Relaxed structures from a DFT study of BCl adsorbed on Mo(111)

They can include metastable forms and reference structures, such as a clean host or a free molecule. Learned potentials proposed many of the starting structures, and made any amorphous part.

A slab (BClMo84), relaxed in rev-vdW-DF2 with the first 42 atoms held:
86
Lattice="11.7814 0 0 -5.8907 10.203 0 0 0 25" pbc="T T F"
Mo 9.257 0.486 6
Mo 1.683 1.943 6
Mo 5.891 3.401 6
Mo -1.683 4.859 6
Mo 2.525 6.316 6
Mo 6.732 7.774 6
Mo -0.841 9.231 6
Mo 6.732 0.972 6.909
Mo -0.841 2.429 6.909
Mo 3.366 3.887 6.909
Mo 7.574 5.344 6.909
Mo 0 6.802 6.909
Mo 4.208 8.26 6.909
Mo -3.366 9.717 6.909
Mo 0 0 7.818
Mo 4.208 1.458 7.818
Mo 8.415 2.915 7.818
Mo 0.842 4.373 7.818
Mo 5.049 5.83 7.818
Mo -2.525 7.288 7.818
Mo 1.683 8.745 7.818
Mo 9.257 0.486 8.727
Mo 1.683 1.943 8.727
Mo 5.891 3.401 8.727
Mo -1.683 4.859 8.727
Mo 2.525 6.316 8.727
Mo 6.732 7.774 8.727
Mo -0.841 9.231 8.727
Mo 6.732 0.972 9.636
Mo -0.841 2.429 9.636
Mo 3.366 3.887 9.636
Mo 7.574 5.344 9.636
Mo 0 6.802 9.636
Mo 4.208 8.26 9.636
Mo -3.366 9.717 9.636
Mo 0 0 10.545
Mo 4.208 1.458 10.545
Mo 8.415 2.915 10.545
Mo 0.842 4.373 10.545
Mo 5.049 5.83 10.545
Mo -2.525 7.288 10.545
Mo 1.683 8.745 10.545
Mo 1.682 1.947 11.442
Mo 9.254 0.488 11.466
Mo 5.89 3.403 11.464
Mo -1.684 4.86 11.468
Mo 2.523 6.317 11.469
Mo 6.725 7.774 11.471
Mo -0.84 9.228 11.47
Mo 6.736 0.971 12.399
Mo -0.851 2.424 12.385
Mo 3.365 3.889 12.402
Mo 7.566 5.34 12.405
Mo -0.002 6.798 12.406
Mo 4.208 8.255 12.4
Mo -3.366 9.712 12.397
Mo 11.766 0.014 13.282
Mo 4.213 1.454 13.289
Mo 8.41 2.913 13.296
Mo 0.825 4.367 13.293
Mo 5.029 5.82 13.301
Mo -2.539 7.292 13.287
Mo 1.691 8.745 13.292
Mo 1.697 1.921 14.191
Mo 9.274 0.47 14.294
Mo 5.88 3.399 14.295
Mo -1.696 4.882 14.295
Mo 2.513 6.31 14.301
Mo 6.711 7.782 14.291
Mo -0.827 9.217 14.287
Mo 6.733 0.967 15.025
Mo -0.892 2.44 15.042
Mo 7.56 5.348 15.024
Mo -0.011 6.828 15.029
Mo 4.219 8.262 15.035
Mo -3.364 9.694 15.016
Mo 3.351 3.871 15.057
Mo 4.226 1.439 15.743
Mo -2.553 7.292 15.744
Mo 1.691 8.744 15.746
Mo 0.027 0.018 15.842
Mo 8.383 2.921 15.759
Mo 0.81 4.342 15.762
Mo 5.025 5.834 15.757
B 1.08 2.14 16.313
Cl 1.177 1.11 17.899

A slab (BClMo84), relaxed in rev-vdW-DF2 with the first 42 atoms held:
86
Lattice="11.7814 0 0 -5.8907 10.203 0 0 0 25" pbc="T T F"
Mo 9.257 0.486 6
Mo 1.683 1.943 6
Mo 5.891 3.401 6
Mo -1.683 4.859 6
Mo 2.525 6.316 6
Mo 6.732 7.774 6
Mo -0.841 9.231 6
Mo 6.732 0.972 6.909
Mo -0.841 2.429 6.909
Mo 3.366 3.887 6.909
Mo 7.574 5.344 6.909
Mo 0 6.802 6.909
Mo 4.208 8.26 6.909
Mo -3.366 9.717 6.909
Mo 0 0 7.818
Mo 4.208 1.458 7.818
Mo 8.415 2.915 7.818
Mo 0.842 4.373 7.818
Mo 5.049 5.83 7.818
Mo -2.525 7.288 7.818
Mo 1.683 8.745 7.818
Mo 9.257 0.486 8.727
Mo 1.683 1.943 8.727
Mo 5.891 3.401 8.727
Mo -1.683 4.859 8.727
Mo 2.525 6.316 8.727
Mo 6.732 7.774 8.727
Mo -0.841 9.231 8.727
Mo 6.732 0.972 9.636
Mo -0.841 2.429 9.636
Mo 3.366 3.887 9.636
Mo 7.574 5.344 9.636
Mo 0 6.802 9.636
Mo 4.208 8.26 9.636
Mo -3.366 9.717 9.636
Mo 0 0 10.545
Mo 4.208 1.458 10.545
Mo 8.415 2.915 10.545
Mo 0.842 4.373 10.545
Mo 5.049 5.83 10.545
Mo -2.525 7.288 10.545
Mo 1.683 8.745 10.545
Mo 9.256 0.483 11.441
Mo 1.685 1.945 11.463
Mo 5.888 3.405 11.47
Mo -1.686 4.859 11.472
Mo 2.523 6.32 11.469
Mo 6.73 7.769 11.469
Mo -0.843 9.231 11.465
Mo 6.726 0.973 12.383
Mo -0.842 2.428 12.398
Mo 3.368 3.887 12.403
Mo 7.568 5.339 12.404
Mo -0.003 6.794 12.406
Mo 4.207 8.25 12.403
Mo -3.365 9.71 12.398
Mo 4.208 1.456 13.293
Mo 8.398 2.904 13.287
Mo 0.84 4.368 13.289
Mo 5.041 5.844 13.301
Mo -2.54 7.284 13.291
Mo 1.667 8.753 13.288
Mo -5.886 10.199 13.287
Mo 9.275 0.492 14.189
Mo 1.699 1.943 14.276
Mo 5.904 3.415 14.295
Mo -1.698 4.85 14.294
Mo 2.516 6.324 14.304
Mo 6.717 7.781 14.307
Mo -0.857 9.206 14.288
Mo 6.684 0.974 15.043
Mo -0.826 2.445 15.013
Mo 3.373 3.885 15.022
Mo 7.575 5.33 15.037
Mo -0.025 6.771 15.025
Mo -3.37 9.715 15.027
Mo 4.191 8.274 15.062
Mo 0.02 0.01 15.743
Mo 0.842 4.366 15.745
Mo -2.551 7.281 15.745
Mo 4.182 1.45 15.759
Mo 8.431 2.876 15.835
Mo 5.03 5.834 15.755
Mo 1.659 8.778 15.766
B 8.634 0.508 16.314
Cl 9.101 1.439 17.897

A slab (BClMo84), relaxed in rev-vdW-DF2 with the first 42 atoms held:
86
Lattice="11.7814 0 0 -5.8907 10.203 0 0 0 25" pbc="T T F"
Mo 9.257 0.486 6
Mo 1.683 1.943 6
Mo 5.891 3.401 6
Mo -1.683 4.859 6
Mo 2.525 6.316 6
Mo 6.732 7.774 6
Mo -0.841 9.231 6
Mo 6.732 0.972 6.909
Mo -0.841 2.429 6.909
Mo 3.366 3.887 6.909
Mo 7.574 5.344 6.909
Mo 0 6.802 6.909
Mo 4.208 8.26 6.909
Mo -3.366 9.717 6.909
Mo 0 0 7.818
Mo 4.208 1.458 7.818
Mo 8.415 2.915 7.818
Mo 0.842 4.373 7.818
Mo 5.049 5.83 7.818
Mo -2.525 7.288 7.818
Mo 1.683 8.745 7.818
Mo 9.257 0.486 8.727
Mo 1.683 1.943 8.727
Mo 5.891 3.401 8.727
Mo -1.683 4.859 8.727
Mo 2.525 6.316 8.727
Mo 6.732 7.774 8.727
Mo -0.841 9.231 8.727
Mo 6.732 0.972 9.636
Mo -0.841 2.429 9.636
Mo 3.366 3.887 9.636
Mo 7.574 5.344 9.636
Mo 0 6.802 9.636
Mo 4.208 8.26 9.636
Mo -3.366 9.717 9.636
Mo 0 0 10.545
Mo 4.208 1.458 10.545
Mo 8.415 2.915 10.545
Mo 0.842 4.373 10.545
Mo 5.049 5.83 10.545
Mo -2.525 7.288 10.545
Mo 1.683 8.745 10.545
Mo 1.679 1.945 11.435
Mo 9.252 0.488 11.472
Mo 5.897 3.399 11.471
Mo -1.677 4.861 11.473
Mo 2.52 6.318 11.469
Mo 6.733 7.771 11.463
Mo -0.84 9.232 11.474
Mo 6.732 0.968 12.411
Mo -0.858 2.421 12.392
Mo 3.369 3.891 12.379
Mo 7.583 5.337 12.394
Mo -0.012 6.801 12.418
Mo 4.201 8.258 12.392
Mo -3.356 9.71 12.356
Mo 4.196 1.463 13.301
Mo 8.436 2.915 13.311
Mo 0.84 4.375 13.302
Mo 5.038 5.822 13.295
Mo -2.535 7.307 13.308
Mo 1.679 8.735 13.305
Mo 5.887 10.187 13.3
Mo 1.662 1.927 14.097
Mo 6.723 7.768 14.195
Mo 9.26 0.491 14.294
Mo 5.91 3.384 14.279
Mo -1.67 4.876 14.299
Mo 2.5 6.326 14.284
Mo -0.85 9.233 14.291
Mo 6.734 0.965 15.039
Mo 3.393 3.923 15.039
Mo 7.574 5.354 15.014
Mo 4.22 8.258 15.023
Mo -0.818 2.399 15.072
Mo -0.036 6.811 15.058
Mo -3.358 9.743 15.066
Mo 1.68 8.747 15.749
Mo 4.128 1.532 15.805
Mo 8.43 2.926 15.761
Mo 0.861 4.292 15.805
Mo 5.059 5.847 15.761
Mo -2.601 7.295 15.807
Mo 5.902 10.139 15.797
B 1.993 2.367 16.165
Cl -3.88 8.933 17.401
